Relaxed structures: InAs/Zn0.5Cd0.5S0.125Se0.4375Te0.4375 on InAs(110)

Each layer is strained to the substrate's lattice, and an alloy is one quasirandom cell.

Bulk Zn0.5Cd0.5S0.125Se0.4375Te0.4375, strained in its (110) plane (8 Cd, 2 S, 7 Se, 7 Te and 8 Zn atoms), relaxed in r2SCAN+rVV10:
32
Lattice="8.6069 0 0 0 12.172 0 0 0 8.4608" pbc="T T T"
Cd 8.594 0.219 1.031
Te 1.984 4.448 1.035
Te 6.583 4.582 1.147
Zn 0.033 6.211 1.099
Se 6.578 10.651 1.094
Cd 4.387 12.083 1.106
Cd 4.23 6.114 1.203
Te 2.085 10.524 1.178
Te 4.348 1.701 3.23
Zn 2.029 2.991 3.214
Se 0.088 7.544 3.222
Cd 6.506 9.08 3.237
Se 8.6 1.591 3.335
Zn 6.619 3.098 3.318
Se 4.18 7.7 3.349
Zn 2.047 9.067 3.382
Se 6.49 4.716 5.17
Zn 4.358 6.032 5.184
S 1.938 10.65 5.152
Cd 4.192 11.916 5.231
Zn 0.09 0.029 5.284
Te 2.106 4.593 5.281
Zn 8.537 6.11 5.253
Se 6.638 10.791 5.272
S 0.107 1.465 7.217
Cd 6.638 3.032 7.24
Cd 1.997 9.124 7.207
Te 4.224 1.563 7.348
Zn 1.966 2.924 7.325
Te 4.331 7.591 7.286
Se 8.587 7.42 7.374
Cd 6.62 9.188 7.368

A superlattice of the two layers (32 As, 16 Cd, 32 In, 4 S, 14 Se, 14 Te and 16 Zn atoms), relaxed in r2SCAN:
128
Lattice="8.6069 0 0 0 12.172 0 0 0 34.1353" pbc="T T T"
As 2.085 4.446 0.958
As 6.478 4.525 1.019
As 2.121 10.664 1.022
In 0.023 0.056 1.069
In 4.262 5.925 1.117
In 0.002 6.036 1.099
As 6.492 10.711 1.062
In 4.292 12.112 1.235
As 8.605 1.576 3.207
In 2.14 3.097 3.208
In 6.456 3.088 3.208
As 0 7.632 3.188
As 4.292 7.617 3.154
In 2.14 9.16 3.174
In 6.457 9.156 3.173
As 4.295 1.577 3.274
In 8.599 0.003 5.333
As 2.156 10.668 5.343
In 4.304 0.027 5.392
As 2.157 4.619 5.355
As 6.447 4.612 5.357
In 8.603 6.122 5.36
In 4.305 6.15 5.351
As 6.444 10.657 5.35
As 8.605 1.55 7.479
As 4.306 1.564 7.521
In 2.148 3.079 7.493
In 6.46 3.084 7.501
As 0 7.643 7.517
As 4.305 7.653 7.512
In 2.148 9.166 7.507
In 6.46 9.168 7.519
As 2.151 4.605 9.644
In 0.004 0.05 9.651
In 4.305 0.036 9.66
As 6.46 4.608 9.652
In 0.004 6.131 9.683
In 4.304 6.124 9.66
As 2.15 10.692 9.656
As 6.462 10.694 9.665
As 0.007 1.565 11.809
As 4.304 1.565 11.794
In 2.155 3.094 11.797
In 6.46 3.082 11.796
As 0.008 7.646 11.848
As 4.304 7.651 11.81
In 2.152 9.177 11.813
In 6.463 9.164 11.811
In 4.313 0.051 13.945
As 2.158 4.635 13.937
As 6.461 4.634 13.929
In 8.606 0.05 13.971
In 0.003 6.145 14.031
In 4.313 6.154 13.985
As 2.152 10.704 13.966
As 6.464 10.696 13.959
In 2.137 3.011 15.99
In 6.474 3.05 16.007
In 2.134 9.068 16.024
As 8.596 1.527 16.138
As 4.318 1.568 16.068
As 4.323 7.647 16.141
In 6.493 9.109 16.052
As 0 7.567 16.253
Cd 4.392 0.009 18.133
Cd 8.55 0.113 18.334
Zn 0.031 6.268 18.329
Se 6.492 10.564 18.285
Te 2.047 4.556 18.369
Te 6.569 4.609 18.407
Cd 4.28 6.271 18.354
Te 2.145 10.519 18.464
Te 4.354 1.65 20.399
Zn 2.04 2.943 20.459
Se 0.087 7.535 20.499
Cd 6.492 9.052 20.488
Se 8.603 1.556 20.6
Zn 6.615 3.051 20.552
Se 4.188 7.674 20.625
Zn 2.066 9.03 20.657
Se 6.506 4.671 22.404
Zn 4.379 5.985 22.427
S 1.941 10.63 22.407
Cd 4.195 11.899 22.432
Te 2.117 4.551 22.526
Zn 8.551 6.075 22.503
Se 6.642 10.778 22.501
Zn 0.095 0.017 22.557
S 0.106 1.435 24.485
Cd 6.63 2.993 24.484
Te 4.339 7.547 24.525
Cd 2.01 9.088 24.455
Te 4.221 1.523 24.57
Zn 1.968 2.889 24.568
Se 8.587 7.393 24.608
Cd 6.614 9.161 24.589
Cd 8.603 0.169 26.75
Te 1.985 4.403 26.743
Zn 0.033 6.163 26.77
Se 6.575 10.617 26.778
Cd 4.394 12.061 26.804
Te 6.586 4.534 26.852
Cd 4.232 6.063 26.895
Te 2.1 10.487 26.882
Te 4.343 1.663 28.945
Zn 2.023 2.951 28.927
Se 0.084 7.507 28.878
Cd 6.498 9.037 28.915
Se 8.598 1.547 29.049
Zn 6.618 3.051 29.027
Se 4.176 7.65 29.039
Zn 2.043 9.021 29.079
Zn 4.343 5.96 30.845
S 1.939 10.605 30.843
Se 6.487 4.658 30.878
Zn 8.531 6.059 30.881
Se 6.626 10.747 30.945
Cd 4.187 11.871 30.937
Te 2.087 4.531 31.001
Zn 0.09 12.15 30.987
Te 4.303 7.543 32.937
Se 8.586 7.457 32.943
S 0.111 1.413 32.954
Cd 6.636 3.018 33.018
Cd 2.011 9.197 33.002
Te 4.2 1.535 33.068
Cd 6.574 9.194 33.096
Zn 1.943 2.951 33.15
